Relaxed structures: Fm-3m HfC(100) on I41/amd HfSiO4(110)

8 cells of HfC(100) on 3 of HfSiO4(110), with [010] along [1-10]; the film is strained by +0.1% and −3.5% in the plane and +0.8% along its normal. The learned potential PET-MAD placed the film on the substrate, for up to three pairs of terminations. DFT then relaxed up to 6 Å on each side of the interface, with the rest of the substrate held and the rest of the film rigid, and the same atoms of each slab alone.

The interface (40 C, 64 Hf, 96 O and 24 Si atoms), relaxed in r2SCAN+rVV10:
224
Lattice="-7.7998 5.0152 0 -0.9373 -10.0304 0 0 0 43.2" pbc="T T F"
O -1.862 -6.105 6.748
O -4.15 -1.09 6.748
O -6.438 3.926 6.748
O -2.282 -8.952 6.764
O -4.569 -3.937 6.764
O -6.857 1.078 6.764
Si -2.08 -7.524 7.545
Si -4.368 -2.509 7.545
Si -6.655 2.507 7.545
Hf -5.983 -5.017 7.807
Hf -0.47 -5.017 7.807
Hf -2.758 -0.002 7.807
O -3.43 -7.818 8.498
O -0.745 -7.216 8.516
O -5.717 -2.802 8.498
O -3.033 -2.201 8.516
O -8.005 2.213 8.498
O -5.32 2.815 8.516
O -4.552 -5.437 9.202
O -7.42 -4.588 9.192
O -1.907 -4.588 9.192
O -6.839 -0.422 9.202
O -1.327 -0.422 9.202
O -4.195 0.427 9.192
Si -3.226 -5.014 10.047
Hf -7.125 -2.506 10.014
Hf -1.613 -2.506 10.014
Si -5.513 0.001 10.047
Si -0.001 0.001 10.047
Hf -3.9 2.509 10.014
O -1.069 -8.669 10.903
O -3.089 -6.378 10.898
O -3.356 -3.654 10.903
O -5.377 -1.362 10.898
O -5.644 1.361 10.903
O -7.664 3.653 10.898
O -5.844 -6.38 11.494
O -6.117 -3.652 11.491
O -0.605 -3.652 11.491
O -8.132 -1.365 11.494
O -2.619 -1.365 11.494
O -2.892 1.363 11.491
Hf -2.081 -7.523 12.356
Si -5.981 -5.015 12.356
Si -0.469 -5.015 12.356
Hf -4.369 -2.508 12.356
Si -2.756 0 12.356
Hf -6.656 2.508 12.356
O -7.285 -5.457 13.214
O -1.773 -5.457 13.214
O -4.677 -4.574 13.214
O -4.06 -0.442 13.214
O -6.964 0.442 13.214
O -1.452 0.442 13.214
O -3.533 -7.081 13.816
O -8.429 -2.949 13.816
O -2.916 -2.949 13.816
O -5.821 -2.066 13.816
O -0.308 -2.066 13.816
O -5.204 2.066 13.816
Hf -3.225 -5.015 14.674
Si -7.125 -2.508 14.674
Si -1.612 -2.508 14.674
Hf -5.512 0 14.674
Hf 0 0 14.674
Si -3.9 2.508 14.674
O -4.976 -6.153 15.532
O -6.985 -3.877 15.532
O -1.473 -3.877 15.532
O -7.264 -1.138 15.532
O -1.752 -1.138 15.532
O -3.761 1.138 15.532
O -1.942 -8.893 16.135
O -2.22 -6.153 16.135
O -4.229 -3.877 16.135
O -4.508 -1.138 16.135
O -6.517 1.138 16.135
O -6.795 3.877 16.135
Si -2.081 -7.523 16.993
Hf -5.981 -5.015 16.993
Hf -0.469 -5.015 16.993
Si -4.369 -2.508 16.993
Hf -2.756 0 16.993
Si -6.656 2.508 16.993
O -3.385 -7.965 17.851
O -0.777 -7.081 17.851
O -5.673 -2.949 17.851
O -3.064 -2.066 17.851
O -7.96 2.066 17.851
O -5.352 2.949 17.851
O -4.529 -5.457 18.453
O -7.433 -4.574 18.453
O -1.921 -4.574 18.453
O -6.816 -0.442 18.453
O -1.304 -0.442 18.453
O -4.208 0.442 18.453
Si -3.225 -5.015 19.311
Hf -7.125 -2.508 19.311
Hf -1.612 -2.508 19.311
Si -5.512 0 19.311
Si 0 0 19.311
Hf -3.9 2.508 19.311
O -5.669 1.369 20.149
O -1.094 -8.666 20.166
O -3.081 -6.383 20.188
O -3.346 -3.629 20.158
O -5.368 -1.344 20.199
O -7.713 3.634 20.155
O -5.926 -6.252 20.514
O -0.584 -3.691 20.821
O -6.117 -3.579 20.81
O -8.063 -1.388 20.814
O -2.692 -1.347 20.844
O -2.967 1.379 20.847
Si -5.958 -5.019 21.545
Hf -6.623 2.539 21.569
Hf -2.101 -7.576 21.651
Hf -4.366 -2.506 21.655
Si -8.205 -0.032 21.684
Si -2.887 0.01 21.734
O -7.32 -5.435 22.337
O -4.569 -4.634 22.326
O -1.737 -5.552 22.487
O -1.504 0.414 22.488
O -4.14 -0.438 22.68
O -6.953 0.408 22.661
O -4.984 2.48 22.662
O -8.398 -3.102 23.016
O -0.248 -2.109 23.092
O -2.921 -2.951 23.185
O -3.377 -7.24 23.346
O -5.727 -2.252 23.295
Hf -3.138 -5.037 23.845
Hf -0.018 -0.093 23.804
Si -4.96 -7.321 23.913
Si -7.109 -2.818 23.977
Si -1.558 -2.525 24.015
Hf -5.784 -0.217 24.233
O -4.835 -5.833 24.579
O -7.107 -4.26 24.73
O -1.363 -3.946 24.756
O -7.433 -1.48 24.805
O -1.585 -1.085 24.789
O -4.679 1.506 24.836
C -6.388 -0.08 26.776
Hf -0.677 -3.851 26.939
C -7.199 3.049 26.927
C -1.128 -8.854 26.964
C -1.898 -5.741 27.005
Hf -6.938 -5.087 26.97
Hf -7.692 -1.946 26.991
Hf -1.408 -0.72 27.015
Hf -5.231 1.788 27.002
C -5.711 -3.212 27.077
C -2.617 -2.622 27.098
C -3.284 0.505 27.116
Hf -3.056 -7.62 27.156
C -4.996 -6.38 27.17
Hf -3.825 -4.496 27.207
Hf -4.493 -1.382 27.188
C -6.966 -5.102 29.33
C -0.615 -3.862 29.298
C -7.689 -1.959 29.314
Hf -7.221 3.04 29.327
Hf -1.09 -8.884 29.355
C -3.039 -7.625 29.363
Hf -5.023 -6.373 29.393
Hf -1.813 -5.736 29.371
C -3.79 -4.485 29.379
Hf -5.771 -3.229 29.383
Hf -2.549 -2.606 29.388
C -4.538 -1.343 29.363
C -1.353 -0.733 29.357
Hf -6.486 -0.079 29.37
Hf -3.317 0.533 29.393
C -5.281 1.779 29.354
C -1.098 -8.873 31.69
Hf -3.048 -7.619 31.69
C -4.998 -6.365 31.69
C -1.838 -5.738 31.69
Hf -6.947 -5.111 31.69
Hf -3.788 -4.484 31.69
Hf -0.629 -3.857 31.69
C -5.738 -3.23 31.69
C -2.579 -2.604 31.69
Hf -7.688 -1.977 31.69
Hf -4.529 -1.35 31.69
Hf -1.37 -0.723 31.69
C -6.479 -0.096 31.69
C -3.32 0.531 31.69
Hf -5.27 1.785 31.69
C -7.22 3.039 31.69
Hf -1.097 -8.873 33.979
C -3.049 -7.62 34.038
Hf -4.997 -6.365 33.979
Hf -1.838 -5.738 33.979
C -6.949 -5.113 34.038
C -3.79 -4.486 34.038
C -0.63 -3.859 34.038
Hf -5.737 -3.231 33.979
Hf -2.578 -2.604 33.979
C -7.69 -1.978 34.038
C -4.53 -1.351 34.038
C -1.371 -0.724 34.038
Hf -6.478 -0.096 33.979
Hf -3.319 0.531 33.979
C -5.271 1.783 34.038
Hf -7.219 3.038 33.979
C -1.097 -8.874 36.341
Hf -3.048 -7.619 36.254
C -4.997 -6.366 36.341
C -1.838 -5.739 36.341
Hf -6.948 -5.111 36.254
Hf -3.788 -4.484 36.254
Hf -0.629 -3.857 36.254
C -5.738 -3.232 36.341
C -2.579 -2.605 36.341
Hf -7.688 -1.977 36.254
Hf -4.529 -1.35 36.254
Hf -1.37 -0.723 36.254
C -6.479 -0.097 36.341
C -3.319 0.53 36.341
Hf -5.27 1.785 36.254
C -7.219 3.037 36.341

The strained slab of Fm-3m HfC(100) alone (40 C and 40 Hf atoms), relaxed in r2SCAN+rVV10:
80
Lattice="-7.7998 5.0152 0 -0.9373 -10.0304 0 0 0 22.4" pbc="T T F"
C -1.044 -8.781 6.534
C -4.944 -6.274 6.534
C -1.785 -5.646 6.534
C -5.685 -3.139 6.534
C -2.526 -2.512 6.534
C -6.426 -0.004 6.534
C -3.266 0.623 6.534
C -7.166 3.13 6.534
Hf -2.993 -7.527 6.615
Hf -6.893 -5.019 6.615
Hf -3.734 -4.392 6.615
Hf -0.575 -3.765 6.615
Hf -7.634 -1.885 6.615
Hf -4.475 -1.258 6.615
Hf -1.315 -0.631 6.615
Hf -5.215 1.877 6.615
Hf -1.044 -8.781 8.891
C -2.994 -7.527 8.852
Hf -4.944 -6.273 8.891
Hf -1.785 -5.646 8.891
C -6.894 -5.02 8.852
C -3.734 -4.393 8.852
C -0.575 -3.766 8.852
Hf -5.685 -3.139 8.891
Hf -2.525 -2.512 8.891
C -7.634 -1.885 8.852
C -4.475 -1.258 8.852
C -1.316 -0.631 8.852
Hf -6.425 -0.004 8.891
Hf -3.266 0.623 8.891
C -5.216 1.876 8.852
Hf -7.166 3.13 8.891
C -1.044 -8.781 11.2
Hf -2.994 -7.527 11.2
C -4.944 -6.273 11.2
C -1.784 -5.646 11.2
Hf -6.894 -5.019 11.2
Hf -3.734 -4.392 11.2
Hf -0.575 -3.765 11.2
C -5.684 -3.139 11.2
C -2.525 -2.512 11.2
Hf -7.634 -1.885 11.2
Hf -4.475 -1.258 11.2
Hf -1.316 -0.631 11.2
C -6.425 -0.004 11.2
C -3.266 0.623 11.2
Hf -5.216 1.877 11.2
C -7.166 3.13 11.2
Hf -1.043 -8.781 13.489
C -2.995 -7.528 13.547
Hf -4.943 -6.273 13.489
Hf -1.784 -5.646 13.489
C -6.895 -5.021 13.547
C -3.736 -4.394 13.547
C -0.576 -3.767 13.547
Hf -5.684 -3.139 13.489
Hf -2.524 -2.512 13.489
C -7.636 -1.886 13.547
C -4.476 -1.259 13.547
C -1.317 -0.633 13.547
Hf -6.424 -0.004 13.489
Hf -3.265 0.623 13.489
C -5.217 1.875 13.547
Hf -7.165 3.13 13.489
Hf -2.994 -7.527 15.764
Hf -6.894 -5.019 15.764
Hf -3.735 -4.392 15.764
Hf -0.575 -3.766 15.764
Hf -7.634 -1.885 15.764
Hf -4.475 -1.258 15.764
Hf -1.316 -0.631 15.764
Hf -5.216 1.877 15.764
C -1.044 -8.782 15.851
C -4.943 -6.274 15.851
C -1.784 -5.647 15.851
C -5.684 -3.14 15.851
C -2.525 -2.513 15.851
C -6.425 -0.005 15.851
C -3.265 0.622 15.851
C -7.165 3.129 15.851
